Relaxed surfaces of Ti2MnFe3 (P63/mmc)

Miller indices refer to the conventional cell with roughly a = 4.7 Å, c = 7.7 Å. A slab's termination, or an adsorbate's site, needn't be the most stable one. Unless it was free, the lattice is the bulk crystal's, which may come from another functional.

A (10-10) slab (18 Fe, 6 Mn and 12 Ti atoms, net moment 32.1 μB), relaxed in RPBE:
36
Lattice="4.8067 0 0 0 7.8853 0 0 0 25.8419" pbc="T T F"
Fe 2.403 5.914 7.29
Ti 0 4.43 7.516
Ti 0 7.398 7.516
Fe 1.149 1.971 8.085
Fe 3.658 1.971 8.085
Mn 2.403 0.007 8.728
Mn 2.403 3.936 8.728
Fe 1.187 5.914 9.467
Fe 3.62 5.914 9.467
Ti 0 0.493 10.184
Fe 2.403 1.971 10.171
Ti 0 3.45 10.184
Ti 2.403 4.441 11.535
Fe 0 5.914 11.509
Ti 2.403 7.387 11.535
Fe 1.225 1.971 12.222
Fe 3.582 1.971 12.222
Mn 0 0 12.921
Mn 0 3.943 12.921
Fe 1.225 5.914 13.62
Fe 3.582 5.914 13.62
Ti 2.403 0.498 14.307
Fe 0 1.971 14.333
Ti 2.403 3.444 14.307
Ti 0 4.436 15.658
Fe 2.403 5.914 15.671
Ti 0 7.392 15.658
Fe 1.187 1.971 16.375
Fe 3.62 1.971 16.375
Mn 2.403 3.949 17.114
Mn 2.403 7.879 17.114
Fe 1.149 5.914 17.757
Fe 3.658 5.914 17.757
Ti 0 0.488 18.326
Ti 0 3.455 18.326
Fe 2.403 1.971 18.552

A (10-10) slab with O added as an adsorbate (36 Fe, 12 Mn, 1 O and 24 Ti atoms, net moment 64.3 μB), relaxed in RPBE with the first 38 atoms held:
73
Lattice="4.8067 7.8853 0 -4.8067 7.8853 0 0 0 25.8419" pbc="T T F"
Fe -2.403 5.914 6.04
Fe 2.403 5.914 6.04
Ti 0 4.43 6.266
Ti 0 7.398 6.266
Ti 0 12.315 6.266
Ti 0 15.283 6.266
Fe -1.149 1.971 6.835
Fe 1.149 1.971 6.835
Fe -1.149 9.857 6.835
Fe 1.149 9.857 6.835
Mn -2.403 7.892 7.478
Mn 2.403 7.892 7.478
Mn -2.403 11.821 7.478
Mn 2.403 11.821 7.478
Fe -1.187 5.914 8.217
Fe 1.187 5.914 8.217
Fe -1.187 13.799 8.217
Fe 1.187 13.799 8.217
Ti 0 0.493 8.934
Ti 0 3.45 8.934
Ti 0 8.378 8.934
Fe -2.403 9.857 8.921
Fe 2.403 9.857 8.921
Ti 0 11.335 8.934
Ti -2.403 4.441 10.285
Ti 2.403 4.441 10.285
Fe 0 5.914 10.259
Ti -2.403 7.387 10.285
Ti 2.403 7.387 10.285
Fe 0 13.799 10.259
Fe -3.582 9.857 10.972
Fe -1.225 9.857 10.972
Fe 1.225 9.857 10.972
Fe 3.582 9.857 10.972
Mn 0 0 11.671
Mn 0 3.943 11.671
Mn 0 7.885 11.671
Mn 0 11.828 11.671
Fe -3.582 5.918 12.368
Fe -1.225 5.913 12.369
Fe 1.225 5.91 12.368
Fe 3.582 5.915 12.369
Ti 2.399 8.383 13.048
Ti 2.399 11.33 13.048
Fe 0.016 1.971 13.077
Ti -2.404 8.386 13.056
Fe 0.005 9.857 13.092
Ti -2.404 11.327 13.056
Ti -0.003 4.427 14.421
Fe -2.404 5.93 14.415
Fe 2.402 5.898 14.415
Ti -0.001 7.392 14.402
Ti -0.001 12.321 14.402
Ti -0.003 15.286 14.421
Fe 1.18 1.971 15.144
Fe -1.187 9.857 15.116
Fe 1.198 9.857 15.15
Fe 3.603 9.857 15.073
Mn -2.41 3.962 15.83
Mn 2.397 7.866 15.83
Mn 2.396 3.946 15.865
Mn -2.411 7.882 15.865
Fe -1.145 5.908 16.502
Fe 1.147 5.902 16.504
Fe -1.145 13.805 16.502
Fe 1.147 13.811 16.504
Ti -0.092 0.518 17.118
Ti -0.092 3.424 17.118
Ti 0.029 8.366 17.074
Ti 0.029 11.347 17.074
Fe -2.225 9.857 17.263
Fe 2.359 9.857 17.317
O -0.681 1.971 18.256

A (10-10) slab with O added as an adsorbate (36 Fe, 12 Mn, 1 O and 24 Ti atoms, net moment 64.7 μB), relaxed in RPBE with the first 38 atoms held:
73
Lattice="4.8067 7.8853 0 -4.8067 7.8853 0 0 0 25.8419" pbc="T T F"
Fe -2.403 5.914 6.04
Fe 2.403 5.914 6.04
Ti 0 4.43 6.266
Ti 0 7.398 6.266
Ti 0 12.315 6.266
Ti 0 15.283 6.266
Fe -1.149 1.971 6.835
Fe 1.149 1.971 6.835
Fe -1.149 9.857 6.835
Fe 1.149 9.857 6.835
Mn -2.403 7.892 7.478
Mn 2.403 7.892 7.478
Mn -2.403 11.821 7.478
Mn 2.403 11.821 7.478
Fe -1.187 5.914 8.217
Fe 1.187 5.914 8.217
Fe -1.187 13.799 8.217
Fe 1.187 13.799 8.217
Ti 0 0.493 8.934
Ti 0 3.45 8.934
Ti 0 8.378 8.934
Fe -2.403 9.857 8.921
Fe 2.403 9.857 8.921
Ti 0 11.335 8.934
Ti -2.403 4.441 10.285
Ti 2.403 4.441 10.285
Fe 0 5.914 10.259
Ti -2.403 7.387 10.285
Ti 2.403 7.387 10.285
Fe 0 13.799 10.259
Fe -3.582 9.857 10.972
Fe -1.225 9.857 10.972
Fe 1.225 9.857 10.972
Fe 3.582 9.857 10.972
Mn 0 0 11.671
Mn 0 3.943 11.671
Mn 0 7.885 11.671
Mn 0 11.828 11.671
Fe -3.581 5.915 12.368
Fe -1.225 5.913 12.368
Fe 1.225 5.913 12.368
Fe 3.581 5.915 12.368
Fe 0 1.971 13.076
Ti -2.401 8.383 13.051
Ti 2.401 8.383 13.051
Fe 0 9.857 13.097
Ti -2.401 11.33 13.051
Ti 2.401 11.33 13.051
Ti 0 4.434 14.409
Fe -2.403 5.914 14.416
Fe 2.403 5.914 14.416
Ti 0 7.395 14.406
Ti 0 12.318 14.406
Ti 0 15.279 14.408
Fe -1.191 1.971 15.108
Fe 1.191 1.971 15.108
Fe -1.198 9.856 15.133
Fe 1.198 9.856 15.133
Mn -2.405 3.953 15.856
Mn 2.405 3.953 15.856
Mn -2.402 7.875 15.856
Mn 2.402 7.875 15.856
Fe -1.146 5.908 16.5
Fe 1.146 5.908 16.5
Fe -1.146 13.805 16.5
Fe 1.146 13.805 16.5
Ti 0 0.524 17.094
Ti 0 3.417 17.095
Ti 0 8.367 17.081
Ti 0 11.346 17.081
Fe -2.27 9.857 17.308
Fe 2.27 9.857 17.308
O 0 1.97 18.312

A (10-10) slab (36 Fe, 12 Mn and 24 Ti atoms, net moment 64.5 μB), relaxed in RPBE with the first 38 atoms held:
72
Lattice="4.8067 7.8853 0 -4.8067 7.8853 0 0 0 25.8419" pbc="T T F"
Fe -2.403 5.914 6.04
Fe 2.403 5.914 6.04
Ti 0 4.43 6.266
Ti 0 7.398 6.266
Ti 0 12.315 6.266
Ti 0 15.283 6.266
Fe -1.149 1.971 6.835
Fe 1.149 1.971 6.835
Fe -1.149 9.857 6.835
Fe 1.149 9.857 6.835
Mn -2.403 7.892 7.478
Mn 2.403 7.892 7.478
Mn -2.403 11.821 7.478
Mn 2.403 11.821 7.478
Fe -1.187 5.914 8.217
Fe 1.187 5.914 8.217
Fe -1.187 13.799 8.217
Fe 1.187 13.799 8.217
Ti 0 0.493 8.934
Ti 0 3.45 8.934
Ti 0 8.378 8.934
Fe -2.403 9.857 8.921
Fe 2.403 9.857 8.921
Ti 0 11.335 8.934
Ti -2.403 4.441 10.285
Ti 2.403 4.441 10.285
Fe 0 5.914 10.259
Ti -2.403 7.387 10.285
Ti 2.403 7.387 10.285
Fe 0 13.799 10.259
Fe -3.582 9.857 10.972
Fe -1.225 9.857 10.972
Fe 1.225 9.857 10.972
Fe 3.582 9.857 10.972
Mn 0 0 11.671
Mn 0 3.943 11.671
Mn 0 7.885 11.671
Mn 0 11.828 11.671
Fe -3.582 5.915 12.371
Fe -1.225 5.914 12.371
Fe 1.225 5.913 12.371
Fe 3.581 5.914 12.371
Fe 0.001 1.971 13.081
Ti -2.404 8.385 13.056
Ti 2.404 8.385 13.056
Fe 0 9.857 13.083
Ti -2.404 11.329 13.056
Ti 2.404 11.329 13.056
Ti -0.001 4.434 14.407
Fe -2.404 5.916 14.422
Fe 2.403 5.912 14.422
Ti 0.001 7.393 14.406
Ti 0.001 12.321 14.406
Ti -0.001 15.279 14.407
Fe -1.188 1.971 15.122
Fe 1.185 1.971 15.128
Fe -1.188 9.857 15.122
Fe 1.188 9.857 15.125
Mn -2.404 3.949 15.865
Mn 2.403 3.948 15.865
Mn -2.403 7.88 15.865
Mn 2.402 7.879 15.865
Fe -1.146 5.917 16.505
Fe 1.151 5.912 16.512
Fe -1.146 13.796 16.505
Fe 1.151 13.801 16.512
Ti -0.008 0.489 17.075
Ti -0.008 3.454 17.075
Ti -0.001 8.37 17.072
Ti -0.001 11.343 17.072
Fe -2.393 9.857 17.303
Fe 2.41 9.857 17.306
